Relaxed surfaces of Mg6VO8 (Fm-3m)

Miller indices refer to the conventional cell with roughly a = 8.5 Å. A slab's termination, or an adsorbate's site, needn't be the most stable one. Unless it was free, the lattice is the bulk crystal's, which may come from another functional.

A (311) slab (36 Mg, 48 O and 6 V atoms, net moment 6 μB), relaxed in r2SCAN+U:
90
Lattice="5.9256 0 0 0 19.6953 0 0 0 22.1761" pbc="T T F"
O 5.774 14.387 7.445
Mg 5.902 16.974 7.543
Mg 1.663 2.655 7.648
O 2.883 4.012 7.558
Mg 4.751 12.701 7.634
O 1.288 18.366 7.932
O 0.082 3.629 8.044
O 1.527 8.72 8.009
O 4.403 8.848 7.996
O 3.084 13.598 8.012
O 4.537 18.288 8.007
Mg 4.397 4.787 8.433
Mg 1.504 5.036 8.543
V 2.929 9.631 8.473
Mg 1.475 14.578 8.529
Mg 2.963 19.45 8.523
Mg 0.051 9.905 8.625
V 5.892 19.612 8.639
Mg 4.346 14.936 8.719
O 1.461 1.103 8.888
O 4.592 1.034 9.008
O 4.48 11.264 8.972
O 1.651 11.052 9.134
O 5.893 6.221 9.243
O 2.939 6.251 9.26
O 5.882 16.186 9.346
O 2.878 16.106 9.362
Mg 1.475 7.545 9.744
Mg 4.402 7.512 9.71
Mg 2.923 12.457 9.662
Mg 5.823 2.752 9.795
Mg 1.46 17.441 9.96
Mg 4.41 17.47 9.959
O 3.015 9.045 10.292
O 0.021 18.875 10.354
O 1.348 4.091 10.502
O 4.567 4.143 10.519
O 0.014 8.989 10.525
O 1.587 13.996 10.503
O 4.327 13.996 10.519
O 2.968 18.786 10.5
Mg 1.545 10.247 11.039
Mg 4.466 10.319 10.961
Mg 1.536 0.488 11.128
Mg 2.947 5.36 11.066
V 5.902 5.37 11.068
V 2.909 15.216 11.126
Mg 5.912 15.21 11.126
Mg 4.455 0.41 11.205
O 5.923 1.747 11.629
O 1.275 6.585 11.595
O 4.495 6.635 11.636
O 2.98 11.632 11.695
O 4.26 16.382 11.698
O 0.042 11.547 11.837
O 1.528 16.469 11.752
O 3.01 1.696 11.863
Mg 4.43 12.951 12.246
Mg 1.488 3.188 12.337
Mg 1.485 12.969 12.287
Mg 5.773 7.969 12.35
Mg 4.414 3.211 12.463
Mg 2.862 17.985 12.556
O 2.945 4.48 12.875
O 5.902 4.502 12.883
O 5.896 14.234 12.918
O 2.891 14.314 12.876
O 1.626 19.412 13.045
O 4.602 9.671 13.148
O 4.447 19.186 13.197
O 1.476 9.599 13.275
Mg 0.037 0.854 13.54
V 5.91 10.771 13.532
Mg 4.336 15.484 13.565
V 2.911 1.137 13.691
Mg 1.492 5.626 13.668
Mg 4.373 5.95 13.665
Mg 2.983 10.935 13.656
Mg 1.448 15.88 13.696
O 1.515 2.054 14.138
O 0.085 7.072 14.086
O 4.395 1.912 14.165
O 4.556 12.086 14.19
O 3.068 16.851 14.205
O 1.316 12.012 14.257
Mg 1.659 8.042 14.498
O 2.874 6.687 14.597
Mg 4.723 17.781 14.557
Mg 5.921 13.367 14.673
O 5.763 16.134 14.763

A (311) slab (36 Mg, 48 O and 6 V atoms, net moment 6 μB), relaxed in r2SCAN+U:
90
Lattice="5.9256 0 0 0 19.6953 0 0 0 22.1761" pbc="T T F"
O 5.766 14.513 6.222
O 2.892 3.986 6.26
Mg 5.877 16.85 6.32
Mg 1.678 2.62 6.365
Mg 4.748 12.779 6.375
O 0.092 3.61 6.728
O 1.546 8.771 6.706
O 4.424 8.897 6.698
O 1.258 18.29 6.69
O 3.081 13.645 6.801
O 4.519 18.199 6.778
Mg 4.407 4.776 7.106
Mg 1.512 5.025 7.216
V 2.949 9.672 7.183
Mg 2.946 19.386 7.25
Mg 0.073 9.95 7.34
Mg 1.472 14.611 7.36
V 5.877 19.547 7.358
O 1.454 1.06 7.592
Mg 4.333 14.954 7.561
O 4.579 0.983 7.691
O 4.502 11.313 7.694
O 5.905 6.226 7.911
O 2.948 6.261 7.926
O 1.673 11.086 7.874
O 2.861 16.101 8.192
O 5.875 16.17 8.19
Mg 4.414 7.522 8.381
Mg 1.487 7.554 8.41
Mg 2.943 12.479 8.438
Mg 5.806 2.735 8.47
Mg 1.439 17.429 8.754
Mg 4.404 17.467 8.752
O 3.038 9.06 8.989
O 0.005 18.871 9.105
O 1.348 4.093 9.172
O 4.57 4.145 9.189
O 0.034 9.005 9.22
O 1.587 13.996 9.322
O 4.327 13.993 9.337
O 2.949 18.777 9.255
Mg 2.958 5.373 9.734
V 5.913 5.368 9.735
Mg 4.486 10.322 9.68
Mg 1.518 0.49 9.836
Mg 1.566 10.247 9.756
Mg 4.434 0.415 9.924
V 2.906 15.227 9.96
Mg 5.908 15.205 9.959
O 5.907 1.76 10.321
O 1.287 6.591 10.266
O 4.509 6.638 10.306
O 2.992 11.622 10.452
O 4.253 16.381 10.512
O 2.997 1.711 10.559
O 0.051 11.546 10.591
O 1.52 16.468 10.57
Mg 1.492 3.2 11.004
Mg 5.804 7.949 11.025
Mg 4.424 12.944 11.05
Mg 4.417 3.223 11.13
Mg 1.497 12.958 11.082
Mg 2.829 18.01 11.331
O 2.951 4.491 11.54
O 5.908 4.509 11.548
O 2.897 14.307 11.706
O 4.611 9.623 11.837
O 5.892 14.219 11.774
O 1.601 19.451 11.777
O 4.415 19.234 11.927
O 1.49 9.55 11.963
Mg 0.025 0.902 12.248
V 5.92 10.705 12.249
Mg 1.497 5.613 12.345
Mg 4.374 5.945 12.338
V 2.901 1.182 12.397
Mg 2.996 10.864 12.378
Mg 4.336 15.51 12.408
Mg 1.435 15.92 12.525
O 1.505 2.108 12.829
O 0.087 7.055 12.772
O 4.384 1.965 12.863
O 1.328 11.92 13.021
O 4.556 11.998 12.955
O 3.056 16.897 12.993
Mg 1.655 8.01 13.208
O 2.877 6.662 13.297
Mg 4.701 17.862 13.307
Mg 0.002 13.238 13.456
O 5.756 16.264 13.535

A (311) slab with H added as an adsorbate (1 H, 36 Mg, 48 O and 6 V atoms, net moment 7 μB), relaxed in r2SCAN+U with the first 27 atoms held:
91
Lattice="5.9256 0 0 0 19.6953 0 0 0 22.1761" pbc="T T F"
O 5.766 14.513 6.222
O 2.892 3.986 6.26
Mg 5.877 16.85 6.32
Mg 1.678 2.62 6.365
Mg 4.748 12.779 6.375
O 0.092 3.61 6.728
O 1.546 8.771 6.706
O 4.424 8.897 6.698
O 1.258 18.29 6.69
O 3.081 13.645 6.801
O 4.519 18.199 6.778
Mg 4.407 4.776 7.106
Mg 1.512 5.025 7.216
V 2.949 9.672 7.183
Mg 2.946 19.386 7.25
Mg 0.073 9.95 7.34
Mg 1.472 14.611 7.36
V 5.877 19.547 7.358
O 1.454 1.06 7.592
Mg 4.333 14.954 7.561
O 4.579 0.983 7.691
O 4.502 11.313 7.694
O 5.905 6.226 7.911
O 2.948 6.261 7.926
O 1.673 11.086 7.874
O 2.861 16.101 8.192
O 5.875 16.17 8.19
Mg 4.425 7.567 8.334
Mg 5.704 2.669 8.423
Mg 1.508 7.586 8.45
Mg 2.93 12.5 8.45
Mg 1.44 17.396 8.767
Mg 4.391 17.43 8.773
O 3.036 9.037 8.983
O 0.007 18.878 9.104
O 1.295 4.146 9.209
O 4.509 4.103 9.151
O 0.018 8.972 9.193
O 1.552 13.963 9.312
O 4.324 13.98 9.344
O 2.947 18.786 9.257
Mg 2.972 5.382 9.71
V 5.915 5.355 9.677
Mg 4.479 10.33 9.696
Mg 1.515 0.459 9.829
Mg 1.551 10.259 9.766
Mg 4.429 0.367 9.939
V 2.895 15.204 9.971
Mg 5.896 15.196 9.971
O 5.903 1.761 10.309
O 1.367 6.623 10.335
O 4.589 6.576 10.323
O 2.983 11.604 10.444
O 2.986 1.722 10.549
O 4.279 16.41 10.549
O 0.037 11.523 10.587
O 1.506 16.471 10.591
Mg 1.475 3.142 11.016
Mg 5.832 8.018 11.029
Mg 4.408 3.174 11.057
Mg 4.401 12.941 11.067
Mg 1.484 12.953 11.071
Mg 2.818 17.953 11.335
O 5.889 4.466 11.529
O 2.97 4.52 11.556
O 4.573 9.513 11.844
O 5.889 14.187 11.795
O 2.884 14.271 11.763
O 1.619 19.458 11.78
O 1.492 9.459 11.853
O 4.408 19.254 11.939
Mg 1.448 5.599 12.167
Mg 4.486 5.817 12.232
Mg 0.023 0.889 12.257
V 5.884 10.718 12.272
Mg 2.987 10.821 12.336
V 2.907 1.163 12.388
Mg 4.332 15.488 12.408
Mg 1.447 15.86 12.533
O 4.378 1.984 12.844
O 1.502 2.113 12.823
O 0.14 6.961 12.829
O 4.513 11.969 12.969
O 3.051 16.892 13.016
Mg 1.666 8.041 13.088
O 1.327 11.839 13.062
Mg 4.715 17.826 13.275
O 2.959 6.639 13.4
Mg 5.922 13.185 13.459
O 5.766 16.249 13.539
H 3.069 6.311 14.296

A (311) slab with H added as an adsorbate (1 H, 36 Mg, 48 O and 6 V atoms, net moment 7 μB), relaxed in r2SCAN+U with the first 27 atoms held:
91
Lattice="5.9256 0 0 0 19.6953 0 0 0 22.1761" pbc="T T F"
O 5.766 14.513 6.222
O 2.892 3.986 6.26
Mg 5.877 16.85 6.32
Mg 1.678 2.62 6.365
Mg 4.748 12.779 6.375
O 0.092 3.61 6.728
O 1.546 8.771 6.706
O 4.424 8.897 6.698
O 1.258 18.29 6.69
O 3.081 13.645 6.801
O 4.519 18.199 6.778
Mg 4.407 4.776 7.106
Mg 1.512 5.025 7.216
V 2.949 9.672 7.183
Mg 2.946 19.386 7.25
Mg 0.073 9.95 7.34
Mg 1.472 14.611 7.36
V 5.877 19.547 7.358
O 1.454 1.06 7.592
Mg 4.333 14.954 7.561
O 4.579 0.983 7.691
O 4.502 11.313 7.694
O 5.905 6.226 7.911
O 2.948 6.261 7.926
O 1.673 11.086 7.874
O 2.861 16.101 8.192
O 5.875 16.17 8.19
Mg 4.428 7.573 8.325
Mg 5.708 2.687 8.43
Mg 2.954 12.463 8.449
Mg 1.509 7.592 8.46
Mg 1.437 17.408 8.76
Mg 4.393 17.445 8.756
O 3.029 9.036 8.978
O 0.002 18.874 9.103
O 1.29 4.142 9.208
O 4.505 4.104 9.151
O 0.015 8.962 9.183
O 2.943 18.784 9.249
O 1.58 14.01 9.33
O 4.326 14.006 9.35
Mg 2.971 5.384 9.711
V 5.916 5.369 9.681
Mg 1.511 0.473 9.821
Mg 1.536 10.259 9.778
Mg 4.471 10.284 9.759
Mg 4.424 0.379 9.932
V 2.897 15.205 9.971
Mg 5.898 15.206 9.98
O 5.898 1.759 10.306
O 1.371 6.616 10.336
O 4.59 6.567 10.329
O 2.984 11.634 10.42
O 2.982 1.723 10.544
O 4.243 16.401 10.521
O 0.039 11.55 10.571
O 1.51 16.477 10.578
Mg 1.474 3.152 11.013
Mg 5.805 8.044 11.046
Mg 4.406 3.184 11.052
Mg 1.494 12.927 11.099
Mg 4.428 12.92 11.061
Mg 2.805 17.971 11.33
O 5.891 4.462 11.537
O 2.97 4.513 11.558
O 2.892 14.319 11.706
O 1.501 9.46 11.809
O 4.523 9.51 11.77
O 5.895 14.224 11.809
O 1.607 19.463 11.769
O 4.394 19.258 11.921
Mg 0.018 0.896 12.247
Mg 1.452 5.592 12.177
Mg 4.504 5.816 12.242
V 5.891 10.727 12.282
Mg 2.998 10.814 12.318
V 2.899 1.17 12.384
Mg 4.342 15.501 12.43
Mg 1.425 15.883 12.532
O 4.372 1.978 12.847
O 1.496 2.113 12.823
O 0.164 6.97 12.827
Mg 1.722 8.041 13.011
O 1.38 11.901 13.016
O 4.487 12.001 12.972
O 3.04 16.898 13.003
Mg 4.68 17.867 13.291
O 2.982 6.624 13.392
Mg 0.001 13.158 13.457
O 5.76 16.323 13.525
H 3.077 6.337 14.303

A (311) slab with H added as an adsorbate (1 H, 36 Mg, 48 O and 6 V atoms, net moment 7 μB), relaxed in r2SCAN+U with the first 27 atoms held:
91
Lattice="5.9256 0 0 0 19.6953 0 0 0 22.1761" pbc="T T F"
O 5.766 14.513 6.222
O 2.892 3.986 6.26
Mg 5.877 16.85 6.32
Mg 1.678 2.62 6.365
Mg 4.748 12.779 6.375
O 0.092 3.61 6.728
O 1.546 8.771 6.706
O 4.424 8.897 6.698
O 1.258 18.29 6.69
O 3.081 13.645 6.801
O 4.519 18.199 6.778
Mg 4.407 4.776 7.106
Mg 1.512 5.025 7.216
V 2.949 9.672 7.183
Mg 2.946 19.386 7.25
Mg 0.073 9.95 7.34
Mg 1.472 14.611 7.36
V 5.877 19.547 7.358
O 1.454 1.06 7.592
Mg 4.333 14.954 7.561
O 4.579 0.983 7.691
O 4.502 11.313 7.694
O 5.905 6.226 7.911
O 2.948 6.261 7.926
O 1.673 11.086 7.874
O 2.861 16.101 8.192
O 5.875 16.17 8.19
Mg 4.446 7.568 8.316
Mg 5.71 2.689 8.437
Mg 1.483 7.586 8.405
Mg 2.954 12.478 8.459
Mg 1.437 17.404 8.768
Mg 4.39 17.441 8.759
O 3.021 9.011 9.016
O 0.016 8.96 9.128
O 0.002 18.878 9.104
O 4.528 4.134 9.168
O 1.282 4.193 9.217
O 2.942 18.781 9.249
O 1.581 14.004 9.33
O 4.329 13.997 9.35
Mg 2.966 5.359 9.714
V 5.91 5.38 9.722
Mg 1.497 10.317 9.74
Mg 4.501 10.33 9.709
Mg 1.513 0.484 9.827
Mg 4.422 0.379 9.939
V 2.903 15.192 9.985
Mg 5.899 15.19 9.986
O 5.897 1.78 10.306
O 1.431 6.709 10.341
O 4.562 6.654 10.312
O 2.987 11.629 10.408
O 2.981 1.721 10.539
O 0.018 11.547 10.545
O 4.246 16.387 10.52
O 1.508 16.46 10.584
Mg 0.016 8.027 11.048
Mg 1.464 3.2 11.07
Mg 4.41 3.182 11.063
Mg 1.486 12.89 11.098
Mg 4.444 12.875 11.057
Mg 2.969 8.036 11.347
Mg 2.798 17.97 11.336
O 2.948 4.464 11.53
O 5.9 4.541 11.537
O 1.492 9.424 11.626
O 4.468 9.417 11.613
O 2.9 14.3 11.712
O 5.882 14.191 11.839
O 1.602 19.463 11.763
O 4.389 19.258 11.921
Mg 0.016 0.89 12.254
Mg 4.376 5.736 12.334
Mg 1.552 5.767 12.305
V 0.01 10.573 12.269
Mg 2.979 10.759 12.342
V 2.897 1.176 12.38
Mg 4.351 15.494 12.44
Mg 1.425 15.878 12.544
O 4.375 1.984 12.832
O 1.49 2.105 12.828
O 5.923 6.911 12.817
O 2.977 6.894 12.873
O 1.398 11.85 12.95
O 4.558 11.842 12.956
O 3.041 16.889 13
Mg 4.67 17.872 13.299
Mg 0.018 13.061 13.439
O 5.763 16.343 13.514
H 5.901 7.426 13.623

A (311) slab with H added as an adsorbate (1 H, 36 Mg, 48 O and 6 V atoms, net moment 7 μB), relaxed in r2SCAN+U with the first 27 atoms held:
91
Lattice="5.9256 0 0 0 19.6953 0 0 0 22.1761" pbc="T T F"
O 5.766 14.513 6.222
O 2.892 3.986 6.26
Mg 5.877 16.85 6.32
Mg 1.678 2.62 6.365
Mg 4.748 12.779 6.375
O 0.092 3.61 6.728
O 1.546 8.771 6.706
O 4.424 8.897 6.698
O 1.258 18.29 6.69
O 3.081 13.645 6.801
O 4.519 18.199 6.778
Mg 4.407 4.776 7.106
Mg 1.512 5.025 7.216
V 2.949 9.672 7.183
Mg 2.946 19.386 7.25
Mg 0.073 9.95 7.34
Mg 1.472 14.611 7.36
V 5.877 19.547 7.358
O 1.454 1.06 7.592
Mg 4.333 14.954 7.561
O 4.579 0.983 7.691
O 4.502 11.313 7.694
O 5.905 6.226 7.911
O 2.948 6.261 7.926
O 1.673 11.086 7.874
O 2.861 16.101 8.192
O 5.875 16.17 8.19
Mg 4.415 7.53 8.379
Mg 1.488 7.56 8.404
Mg 5.822 2.749 8.469
Mg 2.9 12.512 8.454
Mg 1.452 17.419 8.724
Mg 4.387 17.448 8.754
O 3.036 9.056 8.987
O 0.002 18.863 9.113
O 1.353 4.092 9.163
O 4.568 4.139 9.186
O 0.029 8.997 9.208
O 2.931 18.792 9.21
O 1.504 13.938 9.306
O 4.326 14.022 9.386
Mg 2.959 5.371 9.729
V 5.917 5.372 9.731
Mg 1.561 10.242 9.747
Mg 4.483 10.341 9.656
Mg 1.5 0.48 9.802
Mg 4.401 0.466 9.836
Mg 5.917 15.186 9.944
V 2.916 15.241 9.981
O 5.906 1.775 10.307
O 1.288 6.579 10.265
O 4.512 6.625 10.306
O 2.953 1.702 10.544
O 2.987 11.618 10.467
O 0.037 11.534 10.606
O 1.474 16.552 10.626
O 4.427 16.598 10.635
Mg 1.49 3.186 10.989
Mg 5.81 7.945 11.017
Mg 1.502 12.953 11.045
Mg 4.412 3.23 11.107
Mg 4.407 12.958 11.099
Mg 2.94 17.981 11.328
O 2.942 4.475 11.536
O 5.911 4.49 11.548
Mg 5.895 17.875 11.686
O 1.464 19.291 11.708
O 4.416 19.295 11.714
O 4.595 9.568 11.811
O 2.927 14.347 11.791
O 1.473 9.489 11.899
O 0.002 14.182 11.887
V 5.907 10.64 12.227
Mg 5.911 0.922 12.254
Mg 1.493 5.6 12.342
Mg 4.374 5.94 12.338
V 2.943 1.123 12.357
Mg 2.982 10.801 12.352
Mg 1.448 15.651 12.482
Mg 4.421 15.661 12.458
O 1.534 1.991 12.819
O 4.361 1.983 12.835
O 0.085 7.037 12.768
O 4.527 11.914 12.955
O 1.32 11.798 13.063
O 2.934 16.811 13.065
Mg 1.653 7.992 13.198
O 5.898 16.604 13.192
O 2.873 6.642 13.297
Mg 5.91 13.075 13.484
H 2.943 17.328 13.87

A (311) slab with H added as an adsorbate (1 H, 36 Mg, 48 O and 6 V atoms, net moment 7 μB), relaxed in r2SCAN+U with the first 27 atoms held:
91
Lattice="5.9256 0 0 0 19.6953 0 0 0 22.1761" pbc="T T F"
O 5.766 14.513 6.222
O 2.892 3.986 6.26
Mg 5.877 16.85 6.32
Mg 1.678 2.62 6.365
Mg 4.748 12.779 6.375
O 0.092 3.61 6.728
O 1.546 8.771 6.706
O 4.424 8.897 6.698
O 1.258 18.29 6.69
O 3.081 13.645 6.801
O 4.519 18.199 6.778
Mg 4.407 4.776 7.106
Mg 1.512 5.025 7.216
V 2.949 9.672 7.183
Mg 2.946 19.386 7.25
Mg 0.073 9.95 7.34
Mg 1.472 14.611 7.36
V 5.877 19.547 7.358
O 1.454 1.06 7.592
Mg 4.333 14.954 7.561
O 4.579 0.983 7.691
O 4.502 11.313 7.694
O 5.905 6.226 7.911
O 2.948 6.261 7.926
O 1.673 11.086 7.874
O 2.861 16.101 8.192
O 5.875 16.17 8.19
Mg 4.415 7.529 8.38
Mg 1.488 7.559 8.404
Mg 5.818 2.743 8.465
Mg 2.921 12.497 8.453
Mg 1.46 17.404 8.726
Mg 4.373 17.437 8.741
O 3.037 9.055 8.986
O 0 18.856 9.112
O 1.351 4.087 9.163
O 4.566 4.134 9.185
O 0.032 8.993 9.206
O 2.93 18.787 9.216
O 1.54 13.967 9.349
O 4.341 14.014 9.399
Mg 2.958 5.367 9.729
V 5.916 5.367 9.73
Mg 4.487 10.331 9.667
Mg 1.497 0.472 9.798
Mg 4.402 0.454 9.837
Mg 1.563 10.239 9.751
V 2.914 15.217 9.999
Mg 5.908 15.187 9.959
O 5.903 1.767 10.309
O 1.288 6.573 10.264
O 4.512 6.62 10.306
O 2.951 1.69 10.548
O 2.994 11.612 10.469
O 0.048 11.529 10.613
O 1.468 16.543 10.638
O 4.38 16.547 10.632
Mg 1.488 3.18 10.987
Mg 5.814 7.937 11.019
Mg 4.41 3.223 11.104
Mg 1.517 12.941 11.09
Mg 4.404 12.955 11.123
Mg 2.936 17.978 11.336
O 2.941 4.467 11.535
O 5.909 4.484 11.547
Mg 5.904 17.866 11.712
O 1.466 19.287 11.718
O 4.426 19.273 11.713
O 4.601 9.554 11.799
O 1.483 9.474 11.895
O 0.005 14.165 11.901
O 2.934 14.294 11.87
V 5.912 10.625 12.23
Mg 5.906 0.916 12.252
Mg 1.493 5.589 12.345
Mg 4.376 5.933 12.338
V 2.935 1.116 12.36
Mg 2.99 10.781 12.355
Mg 1.459 15.629 12.493
Mg 4.407 15.63 12.486
O 1.528 1.99 12.818
O 4.354 1.968 12.837
O 0.087 7.027 12.771
O 4.539 11.883 12.973
O 1.324 11.773 13.075
O 2.933 16.818 13.067
Mg 1.656 7.981 13.199
O 5.894 16.58 13.194
O 2.875 6.63 13.3
Mg 5.917 13.055 13.498
H 2.947 17.33 13.874

A (311) slab (36 Mg, 48 O and 6 V atoms, net moment 6 μB), relaxed in r2SCAN+U with the first 27 atoms held:
90
Lattice="5.9256 0 0 0 19.6953 0 0 0 22.1761" pbc="T T F"
O 5.766 14.513 6.222
O 2.892 3.986 6.26
Mg 5.877 16.85 6.32
Mg 1.678 2.62 6.365
Mg 4.748 12.779 6.375
O 0.092 3.61 6.728
O 1.546 8.771 6.706
O 4.424 8.897 6.698
O 1.258 18.29 6.69
O 3.081 13.645 6.801
O 4.519 18.199 6.778
Mg 4.407 4.776 7.106
Mg 1.512 5.025 7.216
V 2.949 9.672 7.183
Mg 2.946 19.386 7.25
Mg 0.073 9.95 7.34
Mg 1.472 14.611 7.36
V 5.877 19.547 7.358
O 1.454 1.06 7.592
Mg 4.333 14.954 7.561
O 4.579 0.983 7.691
O 4.502 11.313 7.694
O 5.905 6.226 7.911
O 2.948 6.261 7.926
O 1.673 11.086 7.874
O 2.861 16.101 8.192
O 5.875 16.17 8.19
Mg 4.416 7.526 8.379
Mg 1.486 7.557 8.403
Mg 2.942 12.482 8.444
Mg 5.816 2.737 8.464
Mg 4.386 17.467 8.746
Mg 1.448 17.422 8.764
O 3.037 9.053 8.984
O 0 18.865 9.108
O 1.353 4.094 9.16
O 4.567 4.138 9.183
O 0.033 8.992 9.206
O 2.935 18.792 9.227
O 1.598 14.003 9.331
O 4.329 14.01 9.357
Mg 2.959 5.38 9.728
V 5.917 5.371 9.73
Mg 4.487 10.318 9.675
Mg 1.503 0.457 9.833
Mg 1.565 10.233 9.75
Mg 4.411 0.432 9.877
V 2.918 15.239 9.984
Mg 5.901 15.198 9.987
O 5.908 1.775 10.313
O 1.287 6.583 10.262
O 4.513 6.629 10.304
O 2.995 11.609 10.448
O 4.261 16.424 10.538
O 2.959 1.687 10.572
O 0.051 11.522 10.586
O 1.48 16.473 10.578
Mg 1.499 3.198 10.977
Mg 5.813 7.943 11.022
Mg 4.403 3.242 11.094
Mg 1.504 12.926 11.068
Mg 4.422 12.952 11.081
O 2.942 4.487 11.528
O 5.91 4.494 11.541
Mg 2.941 17.975 11.522
O 2.928 14.283 11.7
O 4.605 9.58 11.805
O 0.01 14.153 11.815
O 1.47 19.337 11.792
O 4.468 19.289 11.776
O 1.482 9.499 11.921
Mg 5.911 1.022 12.247
V 5.915 10.659 12.231
Mg 0.032 18.002 12.197
Mg 1.492 5.602 12.345
Mg 4.372 5.943 12.339
V 2.932 1.158 12.402
Mg 2.993 10.81 12.357
Mg 1.495 15.658 12.509
Mg 4.305 15.675 12.562
O 4.353 2.027 12.844
O 1.535 2.065 12.825
O 0.083 7.037 12.77
O 1.324 11.836 13.033
O 4.542 11.929 12.951
O 2.89 16.808 13.029
Mg 1.647 7.994 13.215
O 2.872 6.648 13.294
O 5.87 16.441 13.26
Mg 5.912 13.134 13.467

A (311) slab with H2O added as an adsorbate (2 H, 36 Mg, 49 O and 6 V atoms, net moment 6 μB), relaxed in r2SCAN+U with the first 27 atoms held:
93
Lattice="5.9256 0 0 0 19.6953 0 0 0 22.1761" pbc="T T F"
O 5.766 14.513 6.222
O 2.892 3.986 6.26
Mg 5.877 16.85 6.32
Mg 1.678 2.62 6.365
Mg 4.748 12.779 6.375
O 0.092 3.61 6.728
O 1.546 8.771 6.706
O 4.424 8.897 6.698
O 1.258 18.29 6.69
O 3.081 13.645 6.801
O 4.519 18.199 6.778
Mg 4.407 4.776 7.106
Mg 1.512 5.025 7.216
V 2.949 9.672 7.183
Mg 2.946 19.386 7.25
Mg 0.073 9.95 7.34
Mg 1.472 14.611 7.36
V 5.877 19.547 7.358
O 1.454 1.06 7.592
Mg 4.333 14.954 7.561
O 4.579 0.983 7.691
O 4.502 11.313 7.694
O 5.905 6.226 7.911
O 2.948 6.261 7.926
O 1.673 11.086 7.874
O 2.861 16.101 8.192
O 5.875 16.17 8.19
Mg 4.416 7.529 8.379
Mg 1.487 7.559 8.402
Mg 2.951 12.472 8.447
Mg 5.795 2.745 8.466
Mg 1.433 17.422 8.751
Mg 4.398 17.468 8.76
O 3.046 9.06 8.983
O 5.921 18.871 9.104
O 1.343 4.096 9.163
O 4.562 4.15 9.184
O 0.039 9.002 9.2
O 2.923 18.775 9.246
O 1.595 13.999 9.343
O 4.346 14.007 9.357
Mg 2.957 5.382 9.73
V 5.914 5.382 9.731
Mg 4.502 10.329 9.671
Mg 1.495 0.502 9.816
Mg 1.578 10.235 9.756
Mg 4.401 0.423 9.901
V 2.914 15.221 9.964
Mg 5.92 15.214 9.979
O 5.88 1.772 10.309
O 1.288 6.589 10.259
O 4.513 6.643 10.304
O 3.023 11.63 10.442
O 2.968 1.732 10.538
O 4.26 16.401 10.522
O 0.07 11.571 10.574
O 1.523 16.443 10.6
Mg 1.479 3.219 10.984
Mg 5.819 7.961 11.019
Mg 4.405 3.241 11.106
Mg 1.531 12.94 11.101
Mg 4.456 12.958 11.1
Mg 2.712 17.98 11.319
O 2.942 4.495 11.533
O 5.899 4.512 11.544
O 2.938 14.316 11.718
O 4.642 9.597 11.788
O 1.561 19.479 11.765
O 1.509 9.496 11.868
O 5.907 14.283 11.868
O 4.328 19.297 11.853
Mg 5.922 0.937 12.212
V 0.028 10.695 12.214
Mg 4.378 5.956 12.333
Mg 3.047 10.806 12.333
V 2.868 1.213 12.369
Mg 1.493 5.601 12.362
Mg 4.384 15.58 12.381
Mg 1.515 15.677 12.645
O 1.476 2.132 12.819
O 0.095 7.05 12.768
O 4.352 1.968 12.873
O 4.625 11.964 12.944
O 1.394 11.821 12.955
O 3.046 16.883 13.027
Mg 1.672 8.009 13.168
O 2.881 6.65 13.304
Mg 4.484 18.09 13.302
O 5.795 16.704 13.449
Mg 0.14 13.153 13.567
H 0.094 16.242 14.274
O 1.006 14.612 14.463
H 1.608 14.539 15.202

A (311) slab with H2O added as an adsorbate (2 H, 36 Mg, 49 O and 6 V atoms, net moment 6 μB), relaxed in r2SCAN+U with the first 27 atoms held:
93
Lattice="5.9256 0 0 0 19.6953 0 0 0 22.1761" pbc="T T F"
O 5.766 14.513 6.222
O 2.892 3.986 6.26
Mg 5.877 16.85 6.32
Mg 1.678 2.62 6.365
Mg 4.748 12.779 6.375
O 0.092 3.61 6.728
O 1.546 8.771 6.706
O 4.424 8.897 6.698
O 1.258 18.29 6.69
O 3.081 13.645 6.801
O 4.519 18.199 6.778
Mg 4.407 4.776 7.106
Mg 1.512 5.025 7.216
V 2.949 9.672 7.183
Mg 2.946 19.386 7.25
Mg 0.073 9.95 7.34
Mg 1.472 14.611 7.36
V 5.877 19.547 7.358
O 1.454 1.06 7.592
Mg 4.333 14.954 7.561
O 4.579 0.983 7.691
O 4.502 11.313 7.694
O 5.905 6.226 7.911
O 2.948 6.261 7.926
O 1.673 11.086 7.874
O 2.861 16.101 8.192
O 5.875 16.17 8.19
Mg 1.499 7.586 8.408
Mg 4.424 7.561 8.38
Mg 5.803 2.713 8.459
Mg 2.945 12.468 8.45
Mg 1.436 17.415 8.76
Mg 4.397 17.453 8.757
O 3.024 9.036 8.98
O 0.006 18.877 9.106
O 1.36 4.098 9.17
O 4.581 4.146 9.195
O 0.016 8.978 9.184
O 1.574 14.005 9.329
O 2.948 18.785 9.254
O 4.313 14 9.35
V 0.001 5.379 9.694
Mg 2.974 5.378 9.71
Mg 4.452 10.313 9.708
Mg 1.522 0.485 9.83
Mg 1.558 10.247 9.782
Mg 4.435 0.401 9.926
V 2.891 15.209 9.966
Mg 5.892 15.195 9.975
O 5.91 1.767 10.318
O 1.318 6.57 10.295
O 4.548 6.65 10.324
O 2.971 11.618 10.425
O 4.239 16.393 10.517
O 3.003 1.731 10.553
O 0.003 11.547 10.56
O 1.506 16.474 10.576
Mg 1.504 3.193 10.999
Mg 5.881 8.017 11.039
Mg 4.432 3.204 11.112
Mg 1.494 12.912 11.092
Mg 4.376 12.906 11.072
Mg 2.814 17.987 11.33
O 5.919 4.503 11.544
O 2.983 4.536 11.552
O 2.876 14.314 11.714
O 1.389 9.48 11.765
O 4.593 9.573 11.817
O 5.87 14.217 11.793
O 1.615 19.469 11.773
O 4.407 19.256 11.93
Mg 0.031 0.905 12.25
Mg 1.486 5.643 12.248
Mg 4.497 5.89 12.217
V 5.881 10.699 12.21
V 2.91 1.182 12.389
Mg 4.333 15.509 12.412
Mg 1.424 15.894 12.527
Mg 2.947 10.721 12.65
O 1.514 2.124 12.821
O 0.176 7.028 12.819
O 4.389 1.984 12.857
O 1.273 11.897 12.949
O 4.52 11.974 12.949
O 3.041 16.9 12.997
Mg 1.681 8.176 13.277
Mg 4.685 17.863 13.299
O 2.955 6.625 13.358
Mg 5.893 13.192 13.449
O 5.752 16.296 13.528
H 3.223 6.526 14.274
O 2.537 9.58 14.268
H 3.144 9.485 15
